Relaxed structures from a DFT study of these cases:
- Ga in place of one Mo atom 0.6 Å below the Si-terminated Mo3Si(110) surface
- Ga in place of one Mo atom 1.5 Å below the Si-terminated Mo3Si(110) surface
- Ga in place of one Mo atom 2.4 Å below the Si-terminated Mo3Si(110) surface
- Ga in place of one Mo atom 4.1 Å below the Si-terminated Mo3Si(110) surface

They can include metastable forms, forms that only their symmetry keeps from distorting, and reference structures, such as a clean host or a free molecule. Many lattices were held, and may come from another functional. Learned potentials proposed many of the starting structures, and made any amorphous part.

A slab (1 Ga, 35 Mo and 16 Si atoms), relaxed in rev-vdW-DF2 with the first 16 atoms held:
52
Lattice="8.4742 0 0 -2.8247 7.9895 0 0 0 23.9" pbc="T T F"
Si 0 0 5.5
Si 4.237 0 5.5
Si -1.412 3.995 5.5
Si 2.825 3.995 5.5
Mo 6.356 1.498 6.365
Mo 0.706 2.497 6.365
Mo 0.706 5.493 6.365
Mo 3.531 6.491 6.365
Mo 2.119 0 7.23
Mo 3.531 1.997 7.23
Mo 4.943 3.995 7.23
Mo -2.119 5.992 7.23
Mo 7.768 0.499 8.095
Mo -0.706 3.495 8.095
Mo 2.119 4.494 8.095
Mo 2.119 7.49 8.095
Si 1.412 2.003 8.93
Si 5.646 1.999 8.942
Si 0.006 5.988 8.929
Si 4.232 5.991 8.93
Mo 3.512 0.513 9.833
Mo 3.544 3.486 9.832
Mo 6.336 4.507 9.833
Mo -2.102 7.479 9.827
Mo -0.702 1.994 10.658
Mo 0.706 3.995 10.676
Mo 2.119 5.992 10.676
Mo 3.535 7.987 10.658
Mo 2.114 1.504 11.547
Mo 4.936 5.495 11.547
Mo -0.701 6.488 11.544
Mo 4.973 2.476 11.574
Si 4.235 0.006 12.412
Si 8.468 0.005 12.391
Si 2.833 3.989 12.416
Si 7.055 3.995 12.412
Mo 6.424 1.45 13.298
Mo 0.6 2.531 13.268
Mo 0.791 5.432 13.255
Mo 3.463 6.58 13.268
Mo 3.529 2.014 14.102
Mo 4.927 3.991 14.102
Mo -2.098 5.979 14.117
Mo -0.687 7.974 14.117
Mo -0.816 3.518 15.08
Mo 2.185 4.448 15.058
Mo 2.061 7.587 15.08
Ga 7.994 0.341 15.185
Si 0.074 5.94 15.632
Si 5.64 2.005 15.699
Si 1.407 2.079 15.666
Si 4.159 5.97 15.667

A slab (1 Ga, 35 Mo and 16 Si atoms), relaxed in rev-vdW-DF2 with the first 16 atoms held:
52
Lattice="8.4742 0 0 -2.8247 7.9895 0 0 0 23.9" pbc="T T F"
Si 0 0 5.5
Si 4.237 0 5.5
Si -1.412 3.995 5.5
Si 2.825 3.995 5.5
Mo 6.356 1.498 6.365
Mo 0.706 2.497 6.365
Mo 0.706 5.493 6.365
Mo 3.531 6.491 6.365
Mo 2.119 0 7.23
Mo 3.531 1.997 7.23
Mo 4.943 3.995 7.23
Mo -2.119 5.992 7.23
Mo 7.768 0.499 8.095
Mo -0.706 3.495 8.095
Mo 2.119 4.494 8.095
Mo 2.119 7.49 8.095
Si 1.408 2.005 8.934
Si 5.65 2 8.936
Si 0.004 5.985 8.934
Si 4.236 5.99 8.936
Mo 3.508 0.508 9.828
Mo 3.547 3.485 9.832
Mo 6.34 4.504 9.832
Mo -2.096 7.482 9.827
Mo 6.356 0 10.656
Mo -0.708 2.001 10.672
Mo 0.706 3.995 10.69
Mo 2.12 5.988 10.672
Mo 2.126 1.509 11.545
Mo -0.713 6.48 11.545
Mo 4.945 2.477 11.551
Mo 4.941 5.512 11.551
Si 4.225 0.008 12.421
Si -2.813 7.981 12.421
Si 2.913 4 12.469
Si 6.974 3.989 12.469
Mo 0.635 2.57 13.245
Mo 0.778 5.419 13.245
Mo 6.445 1.422 13.256
Mo 3.441 6.567 13.257
Mo 2.118 0 14.064
Mo 3.605 2.074 14.112
Mo 6.281 5.915 14.112
Mo 7.882 0.462 15.048
Mo 2.005 7.528 15.049
Mo -0.773 3.544 15.059
Mo 2.184 4.446 15.06
Ga 4.943 3.995 15.325
Si 1.405 2.013 15.598
Si 0.007 5.976 15.597
Si 5.789 1.79 15.709
Si 4.098 6.2 15.71

A slab (1 Ga, 35 Mo and 16 Si atoms), relaxed in rev-vdW-DF2 with the first 16 atoms held:
52
Lattice="8.4742 0 0 -2.8247 7.9895 0 0 0 23.9" pbc="T T F"
Si 0 0 5.5
Si 4.237 0 5.5
Si -1.412 3.995 5.5
Si 2.825 3.995 5.5
Mo 6.356 1.498 6.365
Mo 0.706 2.497 6.365
Mo 0.706 5.493 6.365
Mo 3.531 6.491 6.365
Mo 2.119 0 7.23
Mo 3.531 1.997 7.23
Mo 4.943 3.995 7.23
Mo -2.119 5.992 7.23
Mo 7.768 0.499 8.095
Mo -0.706 3.495 8.095
Mo 2.119 4.494 8.095
Mo 2.119 7.49 8.095
Si 1.408 2.001 8.938
Si 5.653 1.995 8.944
Si 0.002 5.991 8.928
Si 4.233 5.995 8.939
Mo 3.516 0.509 9.826
Mo 3.551 3.481 9.839
Mo 6.342 4.505 9.826
Mo -2.103 7.479 9.817
Mo -0.709 2.009 10.696
Mo 0.711 4.002 10.658
Mo 2.113 5.985 10.658
Mo 3.518 7.988 10.696
Mo 2.113 1.508 11.549
Mo 4.932 5.494 11.549
Mo -0.706 6.491 11.549
Mo 4.946 2.494 11.568
Si 4.207 0.001 12.405
Si 2.817 4 12.405
Si 7.051 4.023 12.405
Si -2.806 7.976 12.41
Ga 6.495 1.399 13.216
Mo 0.622 2.56 13.26
Mo 0.783 5.438 13.263
Mo 3.442 6.548 13.26
Mo 2.107 0.009 14.107
Mo 3.51 2.003 14.093
Mo 4.93 4.012 14.093
Mo 6.342 6 14.107
Mo -0.778 3.586 15.047
Mo 2.009 7.527 15.047
Mo 7.893 0.41 15.076
Mo 2.217 4.424 15.066
Si 5.768 1.913 15.552
Si 0.068 5.944 15.635
Si 1.331 2.043 15.655
Si 4.167 6.053 15.655

A slab (1 Ga, 35 Mo and 16 Si atoms), relaxed in rev-vdW-DF2 with the first 16 atoms held:
52
Lattice="8.4742 0 0 -2.8247 7.9895 0 0 0 23.9" pbc="T T F"
Si 0 0 5.5
Si 4.237 0 5.5
Si -1.412 3.995 5.5
Si 2.825 3.995 5.5
Mo 6.356 1.498 6.365
Mo 0.706 2.497 6.365
Mo 0.706 5.493 6.365
Mo 3.531 6.491 6.365
Mo 2.119 0 7.23
Mo 3.531 1.997 7.23
Mo 4.943 3.995 7.23
Mo -2.119 5.992 7.23
Mo 7.768 0.499 8.095
Mo -0.706 3.495 8.095
Mo 2.119 4.494 8.095
Mo 2.119 7.49 8.095
Si 1.413 2.008 8.936
Si 5.645 2 8.919
Si 0.008 5.986 8.931
Si 4.227 5.988 8.935
Mo 3.514 0.524 9.828
Mo 3.537 3.491 9.839
Mo 6.326 4.502 9.828
Mo -2.106 7.481 9.826
Mo -0.703 2.008 10.667
Mo 0.7 4 10.675
Mo 2.112 5.996 10.675
Mo 3.522 7.983 10.667
Mo -0.719 6.501 11.546
Mo 2.117 1.526 11.566
Ga 4.963 2.483 11.57
Mo 4.917 5.486 11.566
Si 4.227 0.006 12.427
Si 8.461 0.009 12.405
Si 2.817 4 12.419
Si 7.053 4.002 12.427
Mo 6.44 1.438 13.279
Mo 0.606 2.558 13.275
Mo 0.773 5.445 13.27
Mo 3.439 6.565 13.275
Mo 2.092 0.005 14.121
Mo 3.479 2.017 14.12
Mo 4.907 4.037 14.121
Mo 6.342 6.015 14.121
Mo 7.824 0.461 15.096
Mo -0.797 3.553 15.073
Mo 2.152 4.471 15.085
Mo 2.034 7.557 15.073
Si 5.678 1.977 15.622
Si 0.044 5.961 15.647
Si 1.331 2.056 15.654
Si 4.155 6.051 15.655
